Relaxed structures: P4/nmm SrHCl(001) on I4/mmm Rb2HgO2(001)

1 cell of SrHCl(001) on 1 of Rb2HgO2(001), with [010] along [010]; the film is strained by +0.1% and +0.1% in the plane and +0.0% along its normal. The learned potential PET-MAD placed the film on the substrate, for up to three pairs of terminations. DFT then relaxed up to 6 Å on each side of the interface, with the rest of the substrate held and the rest of the film rigid, and the same atoms of each slab alone.

The interface (6 Cl, 6 H, 3 Hg, 6 O, 6 Rb and 6 Sr atoms), relaxed in r2SCAN+rVV10:
33
Lattice="4.0872 0 0 0 4.0872 0 0 0 56" pbc="T T F"
Rb 2.05 2.052 7.38
O 0.009 0.011 7.881
Hg 0.004 0.006 9.851
O 0 0 11.819
Rb 2.044 2.044 12.222
Rb 0 0 14.58
O 2.044 2.044 14.983
Hg 2.044 2.044 16.967
O 2.044 2.044 18.951
Rb 0 0 19.353
Rb 2.044 2.044 21.712
O 0.002 0.004 22.132
Hg 4.082 0.005 24.099
O 4.074 0.006 26.069
Rb 2.03 2.051 26.418
Cl 2.016 2.063 29.754
Sr 4.06 0.019 30.793
H 2.016 0.019 32.209
H 4.06 2.063 32.208
Sr 2.016 2.063 33.599
Cl 4.059 0.019 34.64
Cl 2.016 2.063 36.696
Sr 4.059 0.019 37.731
H 2.016 0.019 39.139
H 4.059 2.063 39.139
Sr 2.016 2.063 40.548
Cl 4.059 0.019 41.582
Cl 2.016 2.063 43.639
Sr 4.053 0.02 44.69
H 2.012 0.02 46.084
H 4.055 2.066 46.085
Sr 2.013 2.066 47.486
Cl 4.056 0.025 48.601

The strained slab of P4/nmm SrHCl(001) alone (6 Cl, 6 H and 6 Sr atoms), relaxed in r2SCAN+rVV10:
18
Lattice="4.0872 0 0 0 4.0872 0 0 0 32" pbc="T T F"
Cl 2.015 2.066 6.537
Sr 4.059 0.022 7.651
H 2.013 0.02 9.053
H 4.059 2.063 9.054
Sr 2.015 2.064 10.451
Cl 4.057 0.018 11.502
Cl 2.014 2.062 13.559
Sr 4.057 0.018 14.593
H 2.014 0.018 16.002
H 4.057 2.062 16.002
Sr 2.014 2.062 17.41
Cl 4.057 0.018 18.445
Cl 2.014 2.062 20.501
Sr 4.051 0.019 21.552
H 2.01 0.019 22.947
H 4.053 2.065 22.948
Sr 2.011 2.065 24.348
Cl 4.054 0.024 25.463
